Relaxed point defects in BaB4Se7 (Pmn21)

Each is one defect in a periodic cell, named by the atoms that it adds and removes. Nearby atoms may have rearranged, and its site needn't be the most stable one. Unless it was free, the lattice is the bulk crystal's, which may come from another functional.

Ba in place of one Se atom (B32Ba9Se55, charge +1, atomic moments summing to 0.5 μB), loosely relaxed in r2SCAN:
96
Lattice="0 -11.8291 0 0 -5.9146 11.4102 -14.1466 0 0" pbc="T T T"
Ba -0.055 -10.621 0.017
Se -7.081 -4.84 0.034
Se -7.08 -10.729 0.074
Se -3.675 -4.961 0.147
Se -10.48 -4.936 0.135
Se -10.478 -10.91 0.173
Se -3.685 -10.923 0.177
Se -12.333 -7.578 0.245
Se -12.387 -1.691 0.155
Se -1.778 -1.705 0.167
Se -1.778 -7.539 0.289
B -11.781 -8.094 2.07
B -2.129 -8.022 2.195
B -12.407 -1.979 2.194
B -1.746 -2.001 2.213
B -10.579 -10.925 2.335
B -3.57 -10.944 2.346
B -10.58 -4.884 2.286
B -3.564 -4.934 2.301
Ba -7.067 -13.013 2.783
Se -12.28 -9.869 2.752
Se -1.891 -9.895 2.766
Ba -7.039 -7.074 2.806
Se -12.357 -3.984 2.764
Se -1.776 -4.018 2.76
Se 0 -12.949 2.905
Se -10.715 -12.89 3.02
Se -3.454 -12.93 3.029
Se -8.835 -10.162 3.015
Se -5.329 -10.186 3.017
Se -10.484 -6.878 3.003
Se -3.638 -6.927 2.989
Se -8.827 -4.167 3
Se -5.316 -4.188 3.003
Ba -14.06 -6.71 3.154
B -8.819 -9.931 5.068
B -5.342 -9.931 5.06
B -3.632 -6.956 5.138
B -8.817 -3.976 5.065
B -5.335 -3.988 5.062
B -10.564 -12.901 5.184
B -3.596 -12.916 5.177
B -10.51 -6.958 5.175
Se -5.328 -13.854 5.646
Se -8.832 -13.842 5.648
Ba -0.031 -10.723 5.623
Se -8.826 -7.962 5.667
Se -5.313 -7.965 5.669
Se -7.082 -4.872 5.744
Se -10.486 -10.906 5.84
Se -3.678 -10.916 5.838
Se -7.082 -10.792 5.78
Se -12.347 -7.596 5.799
Se -1.78 -7.581 5.767
Se -12.368 -13.536 5.892
Se -1.788 -13.539 5.894
Se -10.474 -4.975 5.861
Se -3.68 -4.984 5.857
Ba -0.01 -4.545 6.01
B -1.74 -7.819 7.839
B -12.375 -13.75 7.945
B -1.779 -13.748 7.946
B -12.408 -7.831 7.871
B -10.62 -10.776 7.99
B -3.538 -10.782 7.981
B -10.609 -4.88 8.038
B -3.549 -4.879 8.031
Se -12.374 -9.813 8.389
Se -1.786 -9.8 8.372
Ba -7.057 -12.993 8.529
Ba -7.07 -7.087 8.493
Se -12.297 -15.705 8.593
Se -1.861 -15.704 8.587
Se -0.003 -6.965 8.564
Se -8.828 -16.052 8.724
Se -5.333 -16.059 8.72
Se 0 -12.924 8.655
Se -10.725 -12.741 8.707
Se -3.418 -12.739 8.714
Se -8.841 -10.116 8.696
Se -5.316 -10.122 8.7
Se -10.74 -6.867 8.696
Se -3.408 -6.864 8.687
B -8.819 -9.878 10.747
B -8.83 -15.805 10.774
B -5.322 -15.812 10.771
B -10.572 -12.815 10.838
B -5.329 -9.894 10.753
B -3.551 -12.846 10.855
B -10.582 -6.96 10.871
B -3.579 -6.966 10.868
Ba -0.043 -10.47 11.09
Se -8.866 -13.819 11.325
Se -5.27 -13.837 11.333
Se -8.844 -7.905 11.307
Se -5.313 -7.918 11.303

Ba in place of one Se atom (B32Ba9Se55, charge -1, atomic moments summing to 0.5 μB), relaxed in r2SCAN:
96
Lattice="0 -11.8291 0 0 -5.9146 11.4102 -14.1466 0 0" pbc="T T T"
Se -7.073 -4.796 0.042
Se -7.031 -10.743 0.101
Se -10.464 -4.872 0.097
Se -10.461 -10.854 0.185
Se -3.643 -10.885 0.166
Se -1.798 -7.653 0.154
Se -3.662 -4.964 0.16
Se -12.39 -1.653 0.168
Se -1.78 -1.73 0.166
B -13.094 -8.348 1.706
B -10.579 -4.497 2.087
B -1.823 -7.854 2.214
B -1.777 -1.971 2.213
B -12.455 -1.894 2.209
B -10.634 -10.858 2.317
B -3.51 -10.808 2.339
B -3.501 -4.879 2.329
Se -12.439 -9.994 2.736
Ba -10.522 -7.457 2.655
Se -12.336 -3.89 2.721
Ba -7.055 -13.069 2.777
Se -1.814 -9.829 2.8
Ba -6.764 -7.083 2.828
Se -0.027 -7.094 2.836
Se -1.76 -3.947 2.778
Se -0.062 -12.9 2.912
Se -10.747 -12.817 3.017
Se -3.44 -12.8 3.01
Se -8.798 -10.204 3.021
Se -5.308 -10.156 3.024
Se -3.459 -6.854 3.029
Se -8.842 -4.406 3.049
Se -5.274 -4.16 3.012
B -8.791 -9.9 5.085
B -5.302 -9.915 5.077
B -8.873 -4.018 5.089
B -5.317 -3.979 5.073
B -10.576 -12.873 5.178
B -3.562 -12.883 5.167
B -3.551 -6.957 5.189
B -10.556 -6.893 5.353
Se -8.84 -13.855 5.586
Se -5.3 -13.839 5.636
Se -8.756 -7.911 5.561
Ba -13.997 -4.831 5.626
Se -7.046 -10.812 5.743
Ba -14.141 -10.654 5.67
Se -5.266 -7.945 5.673
Se -7.074 -4.854 5.745
Se -1.775 -13.554 5.842
Se -12.362 -13.533 5.875
Se -10.475 -10.885 5.859
Se -3.645 -10.905 5.862
Se -12.289 -7.672 5.942
Se -1.745 -7.6 5.865
Se -3.656 -4.975 5.865
Se -10.486 -5.008 5.974
B -12.395 -13.761 7.932
B -1.76 -13.778 7.889
B -1.748 -7.846 7.918
B -10.627 -10.783 8.039
B -3.503 -10.798 8.025
B -12.422 -7.871 7.979
B -3.501 -4.877 8.029
B -10.618 -4.801 8.101
Se -1.757 -15.754 8.447
Se -12.393 -15.727 8.498
Ba -7.066 -12.982 8.465
Se -0.022 -12.865 8.546
Se -12.361 -9.851 8.541
Se -1.776 -9.827 8.481
Ba -7.107 -7.054 8.471
Se -5.293 -16.041 8.722
Se -10.701 -12.763 8.726
Se -3.413 -12.779 8.71
Se -8.822 -10.088 8.665
Se -5.296 -10.13 8.709
Se -0.02 -6.994 8.651
Se -3.41 -6.86 8.717
Se -8.831 -15.988 8.797
Se -10.75 -6.825 8.762
B -8.804 -9.828 10.707
B -8.766 -15.779 10.834
B -5.3 -15.802 10.775
B -5.314 -9.876 10.758
B -3.559 -12.86 10.874
B -10.519 -12.825 10.878
B -10.589 -6.918 10.882
B -3.555 -6.95 10.877
Se -8.741 -13.76 11.325
Se -5.301 -13.817 11.299
Se -8.834 -7.871 11.319
Se -5.305 -7.898 11.299
Ba -0.051 -16.526 11.393
Se -12.428 -13.655 11.377
Ba -14.133 -10.746 11.371

B in place of one Se atom (B33Ba8Se55, charge +1), loosely relaxed in r2SCAN:
96
Lattice="0 -11.8291 0 0 -5.9146 11.4102 -14.1466 0 0" pbc="T T T"
Se -7.114 -4.882 0.015
Se -7.121 -10.716 0.09
Se -1.837 -7.647 0.09
Se -3.694 -4.978 0.143
Se -10.544 -4.878 0.146
Se -12.407 -1.744 0.146
Se -1.805 -1.723 0.141
Se -10.526 -10.974 0.154
Se -3.696 -10.893 0.156
Se -9.24 -8.024 0.164
B -11.374 -7.68 0.533
B -12.206 -7.998 1.967
B -1.702 -7.879 2.119
B -12.403 -1.969 2.201
B -1.762 -1.957 2.196
B -10.629 -10.874 2.323
B -3.503 -10.792 2.322
B -3.505 -4.89 2.309
B -10.642 -4.847 2.342
Se -13.986 -7.005 2.555
Se -12.346 -9.877 2.706
Se -1.75 -9.836 2.744
Ba -7.054 -13.006 2.799
Ba -7.054 -7.059 2.819
Se -12.396 -3.935 2.788
Se -1.767 -3.934 2.759
Se -0.006 -12.915 2.875
Se -10.729 -12.837 3.016
Se -3.405 -12.778 3.013
Se -8.856 -10.157 3.018
Se -5.296 -10.127 3.001
Se -3.342 -6.868 2.988
Se -10.672 -6.827 3.03
Se -8.85 -4.166 3.015
Se -5.294 -4.225 3.003
B -5.324 -9.883 5.047
B -8.84 -9.897 5.065
B -3.551 -6.948 5.145
B -8.83 -3.958 5.073
B -5.318 -3.976 5.055
B -10.601 -12.876 5.179
B -3.561 -12.862 5.174
B -10.579 -6.947 5.212
Se -8.858 -13.816 5.641
Se -5.301 -13.828 5.611
Ba -0.021 -10.655 5.618
Se -8.848 -7.919 5.632
Se -5.292 -7.904 5.598
Ba -0.014 -4.752 5.628
Se -10.51 -10.886 5.845
Se -7.078 -10.75 5.754
Se -12.391 -7.615 5.816
Se -1.76 -7.618 5.823
Se -7.079 -4.825 5.761
Se -12.399 -13.532 5.871
Se -1.767 -13.521 5.879
Se -3.671 -10.879 5.852
Se -10.485 -4.961 5.885
Se -3.663 -4.971 5.856
B -12.421 -13.773 7.915
B -1.773 -13.771 7.93
B -1.763 -7.856 7.879
B -12.413 -7.839 7.87
B -10.658 -10.763 7.996
B -3.523 -10.79 8.012
B -10.651 -4.862 8.046
B -3.529 -4.891 8.025
Se -12.394 -9.811 8.443
Se -1.781 -9.835 8.449
Se -1.8 -15.752 8.474
Se -12.375 -15.727 8.539
Ba -7.063 -12.987 8.453
Ba -7.071 -7.087 8.458
Se -0.016 -6.977 8.564
Se -5.327 -16.05 8.709
Se -8.865 -15.999 8.743
Se -0.001 -12.939 8.66
Se -10.768 -12.75 8.692
Se -3.448 -12.775 8.699
Se -8.86 -10.125 8.684
Se -5.314 -10.12 8.701
Se -10.75 -6.865 8.702
Se -3.43 -6.876 8.702
B -10.77 -12.668 10.743
B -8.839 -9.888 10.731
B -8.897 -15.893 10.777
B -5.355 -15.806 10.754
B -3.63 -12.866 10.85
B -5.354 -9.901 10.755
B -10.614 -7.01 10.851
B -3.601 -6.961 10.87
Se -5.374 -13.832 11.302
Ba -0.031 -10.67 11.33
Se -8.858 -7.929 11.304
Se -5.347 -7.919 11.306
Ba -0.094 -16.621 11.351

B in place of one Se atom (B33Ba8Se55, charge -1), loosely relaxed in r2SCAN:
96
Lattice="0 -11.8291 0 0 -5.9146 11.4102 -14.1466 0 0" pbc="T T T"
Se -7.069 -10.766 0.032
Se -10.48 -10.909 0.146
Se -7.067 -4.839 0.051
Se -12.362 -1.735 0.15
Se -1.761 -1.698 0.145
Se -3.654 -10.885 0.15
Se -12.325 -7.64 0.209
Se -1.76 -7.617 0.152
Se -10.474 -5.03 0.205
Se -3.656 -4.971 0.15
B -1.724 -7.844 2.204
B -12.373 -1.97 2.206
B -1.739 -1.935 2.194
B -10.64 -10.794 2.326
B -3.501 -10.79 2.317
B -12.195 -7.717 2.306
B -3.495 -4.873 2.316
B -10.689 -5.114 2.445
Ba -7.088 -13.057 2.75
Se -12.316 -9.773 2.791
Se -1.762 -9.825 2.765
Ba -7.047 -7.072 2.762
Se -12.387 -3.954 2.779
Se -1.758 -3.914 2.753
Se -14.125 -12.896 2.868
Se -14.11 -6.961 2.888
Se -10.731 -12.789 3.001
Se -3.398 -12.775 3.003
Se -8.824 -10.167 2.968
Se -5.306 -10.151 3.002
Se -3.393 -6.857 3.006
Se -8.888 -4.298 3.025
Se -5.289 -4.215 3.009
B -11.142 -6.629 3.169
B -10.742 -6.902 4.872
B -5.323 -9.877 5.048
B -8.842 -9.849 4.997
B -8.845 -3.998 5.051
B -5.319 -3.969 5.063
B -10.569 -12.867 5.158
B -3.558 -12.855 5.164
B -3.559 -6.935 5.168
Se -8.946 -7.851 5.419
Se -8.827 -13.83 5.584
Se -5.302 -13.812 5.6
Ba -14.103 -10.648 5.616
Se -5.303 -7.895 5.59
Ba -14.122 -4.755 5.638
Se -10.474 -10.883 5.844
Se -7.091 -10.672 5.774
Se -12.416 -7.632 5.831
Se -7.066 -4.828 5.767
Se -12.364 -13.534 5.85
Se -1.765 -13.522 5.853
Se -3.665 -10.876 5.857
Se -1.774 -7.613 5.854
Se -10.5 -4.973 5.852
Se -3.651 -4.956 5.858
B -12.379 -13.784 7.897
B -1.74 -13.776 7.903
B -12.385 -7.858 7.872
B -1.743 -7.858 7.905
B -10.635 -10.803 8.013
B -3.497 -10.796 8.021
B -10.629 -4.889 7.99
B -3.498 -4.88 8.023
Ba -7.117 -7.12 8.402
Se -12.363 -15.756 8.473
Se -1.761 -15.752 8.471
Ba -7.086 -13.016 8.467
Se -12.365 -9.836 8.461
Se -1.76 -9.839 8.465
Se -14.132 -12.919 8.595
Se -14.137 -7.003 8.603
Se -8.843 -16.05 8.704
Se -5.298 -16.062 8.708
Se -10.731 -12.786 8.704
Se -3.398 -12.782 8.709
Se -8.851 -10.142 8.721
Se -5.295 -10.142 8.709
Se -10.729 -6.875 8.687
Se -3.404 -6.868 8.706
B -8.829 -15.814 10.755
B -5.315 -15.812 10.758
B -8.85 -9.919 10.781
B -5.316 -9.892 10.758
B -10.581 -12.872 10.869
B -3.555 -12.868 10.872
B -10.581 -6.969 10.856
B -3.554 -6.95 10.867
Se -8.841 -13.842 11.326
Se -5.296 -13.831 11.307
Se -8.846 -7.933 11.303
Se -5.301 -7.908 11.295
Ba -14.085 -16.56 11.379
Ba -14.08 -10.7 11.364

B in place of one Se atom (B33Ba8Se55, charge -3), loosely relaxed in r2SCAN:
96
Lattice="0 -11.8291 0 0 -5.9146 11.4102 -14.1466 0 0" pbc="T T T"
Se -7.063 -10.794 0.016
Se -7.068 -4.82 0.037
Se -3.666 -10.879 0.147
Ba -14.064 -10.528 0.05
Se -3.689 -4.973 0.142
Ba -14.05 -4.911 0.087
Se -12.378 -1.696 0.145
Se -1.761 -1.669 0.132
Se -10.458 -10.899 0.161
Se -1.874 -7.631 0.175
Se -10.408 -5.019 0.186
Se -12.155 -7.631 0.319
B -12.39 -1.983 2.2
B -1.779 -1.933 2.181
B -3.546 -10.803 2.328
B -11.505 -7.791 2.279
B -1.936 -7.783 2.253
B -3.58 -4.876 2.317
B -10.606 -10.82 2.366
B -10.589 -5.123 2.513
Se -1.817 -3.916 2.742
Ba -7.079 -13.02 2.779
Se -1.857 -9.8 2.769
Se -12.184 -9.683 2.801
Ba -7.508 -7.003 2.821
Se -12.346 -3.964 2.752
Se -0.007 -12.888 2.859
Se -0.219 -7.016 2.851
Se -10.737 -12.81 3.017
Se -3.435 -12.787 3.002
Se -8.79 -10.184 3.008
Se -5.337 -10.123 2.99
Se -3.648 -6.86 2.986
Se -5.369 -4.185 2.993
Se -8.882 -4.065 3.04
B -10.799 -6.671 3.18
B -10.563 -6.935 4.866
B -5.339 -9.891 5.046
B -5.342 -3.978 5.047
B -8.8 -9.893 5.057
B -3.637 -6.953 5.134
B -8.829 -3.957 5.076
B -10.59 -12.868 5.172
B -3.549 -12.855 5.164
Ba -14.076 -10.543 5.517
Ba -14.08 -4.854 5.479
Se -8.851 -13.809 5.648
Se -5.284 -13.828 5.618
Se -8.88 -7.953 5.647
Se -5.365 -7.92 5.61
Se -7.06 -10.788 5.749
Se -10.479 -10.888 5.844
Se -3.659 -10.868 5.838
Se -12.337 -7.631 5.798
Se -1.826 -7.62 5.821
Se -10.459 -4.999 5.845
Se -3.681 -4.976 5.833
Se -7.075 -4.824 5.786
Se -12.393 -13.523 5.862
Se -1.743 -13.499 5.857
B -12.394 -7.879 7.833
B -12.386 -13.796 7.906
B -1.743 -13.784 7.905
B -1.764 -7.871 7.873
B -10.639 -10.803 7.998
B -3.497 -10.795 8.002
B -10.621 -4.894 7.974
B -3.506 -4.884 8.002
Se -1.759 -15.771 8.438
Se -12.365 -15.775 8.457
Ba -7.067 -13.005 8.472
Se -12.376 -9.853 8.46
Se -1.759 -9.848 8.456
Ba -7.106 -7.099 8.451
Se -0.004 -7.008 8.547
Se -8.843 -16.055 8.695
Se -5.295 -16.049 8.701
Se -14.135 -12.972 8.664
Se -10.728 -12.783 8.687
Se -3.416 -12.782 8.689
Se -8.843 -10.142 8.695
Se -5.293 -10.132 8.697
Se -10.746 -6.874 8.691
Se -3.416 -6.869 8.693
B -8.808 -15.819 10.742
B -8.838 -9.904 10.744
B -5.321 -9.884 10.748
B -5.325 -15.803 10.757
B -10.51 -12.852 10.825
B -3.617 -12.874 10.847
B -10.587 -6.95 10.852
B -3.56 -6.937 10.856
Se -8.763 -13.839 11.238
Se -5.356 -13.826 11.307
Se -8.849 -7.918 11.291
Se -5.301 -7.902 11.293

B in place of one Se atom (B33Ba8Se55, charge -2, atomic moments summing to 0.5 μB), loosely relaxed in r2SCAN:
96
Lattice="0 -11.8291 0 0 -5.9146 11.4102 -14.1466 0 0" pbc="T T T"
Se -7.064 -10.772 0.031
Se -7.067 -4.832 0.043
Se -10.471 -10.899 0.149
Se -3.654 -10.882 0.144
Se -3.66 -4.969 0.147
Se -12.369 -1.708 0.145
Se -1.765 -1.697 0.137
Se -12.3 -7.631 0.224
Se -1.781 -7.611 0.154
Se -10.451 -5.025 0.201
B -1.753 -7.828 2.212
B -12.384 -1.954 2.202
B -1.754 -1.936 2.19
B -10.643 -10.786 2.345
B -3.515 -10.792 2.316
B -12.118 -7.695 2.327
B -3.517 -4.879 2.317
B -10.66 -5.135 2.496
Ba -7.102 -13.028 2.766
Se -12.317 -9.769 2.774
Se -1.787 -9.818 2.754
Ba -7.274 -7.033 2.805
Se -12.364 -3.927 2.756
Se -1.775 -3.917 2.752
Se 0 -12.882 2.86
Se -14.126 -6.984 2.872
Se -10.729 -12.779 3.005
Se -3.415 -12.78 2.996
Se -8.829 -10.144 2.987
Se -5.314 -10.135 2.992
Se -3.443 -6.865 2.993
Se -8.896 -4.188 3.034
Se -5.317 -4.225 3.003
B -11.039 -6.665 3.17
B -10.671 -6.948 4.849
B -8.817 -9.865 5.031
B -5.33 -9.888 5.043
B -8.849 -3.982 5.065
B -5.321 -3.977 5.056
B -10.576 -12.867 5.162
B -3.555 -12.859 5.157
B -3.578 -6.945 5.15
Se -8.837 -13.822 5.614
Se -5.297 -13.82 5.603
Ba -14.096 -10.623 5.599
Se -8.914 -7.904 5.552
Se -5.324 -7.905 5.577
Ba -14.057 -4.801 5.576
Se -12.373 -13.533 5.85
Se -1.759 -13.524 5.843
Se -3.665 -10.878 5.849
Se -7.074 -10.744 5.755
Se -12.382 -7.648 5.831
Se -1.783 -7.609 5.841
Se -3.655 -4.966 5.845
Se -7.069 -4.819 5.769
Se -10.467 -10.892 5.853
Se -10.486 -4.994 5.853
B -12.385 -13.786 7.896
B -1.739 -13.781 7.893
B -12.384 -7.877 7.867
B -1.741 -7.862 7.891
B -10.637 -10.811 8.014
B -3.493 -10.796 8.014
B -10.623 -4.889 7.984
B -3.494 -4.881 8.01
Se -1.749 -15.762 8.444
Ba -7.117 -7.113 8.427
Se -12.362 -15.759 8.465
Ba -7.079 -13.009 8.477
Se -12.367 -9.851 8.479
Se -1.756 -9.841 8.466
Se -14.137 -12.926 8.604
Se -14.136 -7.009 8.591
Se -8.841 -16.051 8.706
Se -5.29 -16.056 8.708
Se -10.732 -12.791 8.702
Se -3.399 -12.783 8.703
Se -8.847 -10.146 8.71
Se -5.293 -10.14 8.701
Se -10.733 -6.873 8.695
Se -3.4 -6.867 8.698
B -8.819 -15.813 10.755
B -5.316 -15.805 10.76
B -8.85 -9.918 10.764
B -5.316 -9.892 10.753
B -10.568 -12.863 10.866
B -3.571 -12.87 10.869
B -10.582 -6.957 10.855
B -3.557 -6.948 10.859
Se -8.821 -13.838 11.297
Se -5.311 -13.828 11.323
Se -8.848 -7.93 11.301
Se -5.303 -7.907 11.291
Ba -14.082 -16.531 11.384
Ba -14.043 -10.718 11.405
